Relaxed crystal structures

CdMn2O3 (Cmc21), relaxed in r2SCAN+U:
{"group": "Cmc2_1", "cell": {"a": 10.4, "b": 5.986, "c": 5.5}, "sites": [["Cd", "4a", 0, 0.1721, 0.5], ["Mn", "8b", 0.1697, 0.3357, 0.0015], ["O", "8b", 0.1755, 0.342, 0.3769], ["O", "4a", 0, 0.1846, 0.9047]]}

Cd3Mn2O5 (C2/m), relaxed in r2SCAN+U:
{"group": "C2/m", "cell": {"a": 10.8, "b": 3.258, "c": 8.005, "beta": 119.52}, "sites": [["Cd", "2a", 0, 0, 0], ["Cd", "4i", 0.7972, 0, 0.2036], ["Mn", "4i", 0.5997, 0, 0.4027], ["O", "2c", 0, 0, 0.5], ["O", "4i", 0.198, 0, 0.3159], ["O", "4i", 0.4042, 0, 0.1089]]}

CdMn2O3 (Imm2), relaxed in r2SCAN+U:
{"group": "Imm2", "cell": {"a": 3.455, "b": 10.284, "c": 4.806}, "sites": [["Cd", "2a", 0, 0, 0], ["Mn", "4d", 0, 0.3301, 0.0027], ["O", "2b", 0, 0.5, 0.7811], ["O", "4d", 0, 0.1751, 0.7373]]}

Cd3Mn2O5 (R-3m), relaxed in r2SCAN+U:
{"group": "R-3m", "cell": {"a": 3.256, "c": 39.976}, "sites": [["Cd", "3a", 0, 0, 0], ["Cd", "6c", 0, 0, 0.2014], ["Mn", "6c", 0, 0, 0.3993], ["O", "6c", 0, 0, 0.0965], ["O", "6c", 0, 0, 0.2979], ["O", "3b", 0, 0, 0.5]]}
